Relaxed structures from a DFT study of the aqueous cleavage of the B-O bond of B(OH)F-OSi(OH)3 (a cluster model of borosilicate glass) by HF with H3O⁺; 3 further explicit waters, its parts already together

They can include metastable forms and fragments. Learned potentials proposed many of the starting structures.

The reactants' complex (1 B, 2 F, 14 H, 9 O and 1 Si atoms, charge +1, singlet), relaxed in B3LYP-D4 in a continuum of water:
27
pbc="F F F"
O -1.343 1.983 -0.179
Si 0.171 1.844 0.406
O 1.265 1.364 -0.733
O 0.59 3.253 1.089
O 0.13 0.569 1.401
B -0.497 -0.02 2.455
O -0.37 -1.328 2.745
F -1.272 0.733 3.266
F 0.943 -2.449 0.669
O 2.597 -0.965 -0.106
O 0.097 -0.407 -2.668
O -1.029 -1.916 -0.948
O -2.747 -0.4 0.164
H -1.594 2.692 -0.79
H 1.777 2.026 -1.226
H 1.497 3.412 1.394
H 0.163 -1.81 2.072
H -0.321 -2.164 -0.287
H 1.746 -1.741 0.289
H 3.031 -1.325 -0.899
H 2.172 -0.113 -0.379
H 0.599 0.237 -2.126
H 0.761 -0.871 -3.203
H -1.737 -1.323 -0.479
H -0.569 -1.333 -1.668
H -2.436 0.516 -0.011
H -3.624 -0.466 -0.245

The products' complex (1 B, 2 F, 14 H, 9 O and 1 Si atoms, charge +1, singlet), relaxed in B3LYP-D4 in a continuum of water:
27
pbc="F F F"
O 2.84 0.847 2.382
Si 1.853 0.283 1.216
O 2.135 -1.313 1.201
O 2.121 1.025 -0.231
O 0.253 0.523 1.507
B -2.415 -0.575 -0.452
O -1.421 -1.205 0.492
F -2.74 -1.523 -1.406
F -3.501 -0.142 0.289
O 0.403 0.269 -2.271
O -1.189 2.57 0.507
O 0.394 -2.806 -0.388
O -1.809 0.607 -1.132
H 2.918 1.802 2.528
H 1.586 -1.89 0.623
H 3.034 1.143 -0.538
H -0.794 -1.893 0.077
H -1.657 1.405 -0.533
H 0.579 -0.661 -2.486
H 1.084 0.523 -1.604
H -0.183 1.372 1.238
H -0.743 3.326 0.089
H -1.888 2.95 1.064
H 0.566 -2.773 -1.344
H 0.291 -3.747 -0.171
H -0.899 0.429 -1.628
H -0.818 -0.546 0.971

An intermediate (1 B, 2 F, 14 H, 9 O and 1 Si atoms, charge +1, singlet), relaxed in B3LYP-D4 in a continuum of water:
27
pbc="F F F"
O -1.436 -2.254 -0.581
Si -1.848 -0.692 -0.304
O -3.432 -0.701 0.084
O -1.581 0.273 -1.62
O -0.877 -0.082 0.803
B 0.105 -0.299 1.805
O 1.41 -0.831 1.217
F -0.287 -1.235 2.769
F 0.439 0.932 2.427
O 1.041 -3.156 0.231
O 2.415 0.631 -0.776
O 0.309 2.071 -1.407
O -0.209 3.137 0.829
H -2.018 -2.834 -1.096
H -3.907 0.14 0.17
H -2.138 0.206 -2.412
H 1.798 -0.26 0.489
H 0.018 2.444 1.483
H 0.156 -2.986 -0.168
H 1.632 -3.35 -0.515
H 1.328 -1.786 0.834
H 2.746 0.063 -1.492
H 3.173 1.178 -0.508
H 1.147 1.533 -1.236
H -0.433 1.406 -1.565
H 0.354 3.898 1.045
H 0.095 2.554 -0.508

An intermediate (1 B, 2 F, 14 H, 9 O and 1 Si atoms, charge +1, singlet), relaxed in B3LYP-D4 in a continuum of water:
27
pbc="F F F"
O -1.086 -1.076 1.645
Si -0.258 -2.058 0.615
O -0.331 -3.629 1.054
O -1.095 -1.8 -0.791
O 1.296 -1.726 0.507
B 2.269 -0.696 0.282
O 2.035 0.467 1.153
F 3.569 -1.203 0.514
F 2.228 -0.281 -1.109
O 0.547 1.616 -2.069
O -1.774 0.578 -1.603
O 0.455 2.279 0.489
O -1.975 1.373 0.859
H -1.808 0.492 1.276
H -1.199 -4.036 1.195
H -0.937 -2.403 -1.536
H 1.104 1.494 0.801
H -0.489 2.021 0.731
H 1.224 0.92 -1.913
H 0.801 2.098 -2.872
H -0.897 1.007 -1.896
H -1.543 -0.381 -1.367
H 0.493 2.247 -0.512
H -0.776 -1.011 2.561
H 2.866 0.918 1.366
H -2.002 0.996 -0.706
H -2.715 1.792 1.327

An intermediate (1 B, 2 F, 14 H, 9 O and 1 Si atoms, charge +1, singlet), relaxed in B3LYP-D4 in a continuum of water:
27
pbc="F F F"
O 2.238 0.491 -0.669
Si 1.62 -0.853 0.007
O 0.906 -1.777 -1.099
O 2.817 -1.615 0.783
O 0.404 -0.405 1.105
B 0.34 0.868 1.973
O -0.608 1.732 1.336
F 1.651 1.379 2.001
F -0.044 0.477 3.259
O 0.74 2.04 -2.42
O -1.369 1.496 -1.106
O -1.744 -1.725 1.218
O -1.683 -1.074 -1.463
H 2.715 1.124 -0.107
H -0.022 -1.573 -1.384
H 2.644 -2.413 1.306
H -0.776 2.558 1.813
H -2.284 -1.401 -2.151
H -0.545 1.738 -1.684
H 1.384 1.488 -1.921
H 0.739 1.689 -3.324
H -0.471 -0.977 1.167
H -1.636 -2.638 1.535
H -1.087 1.605 -0.128
H -2.381 -1.308 1.823
H -1.554 0.513 -1.264
H -1.995 -1.44 -0.607
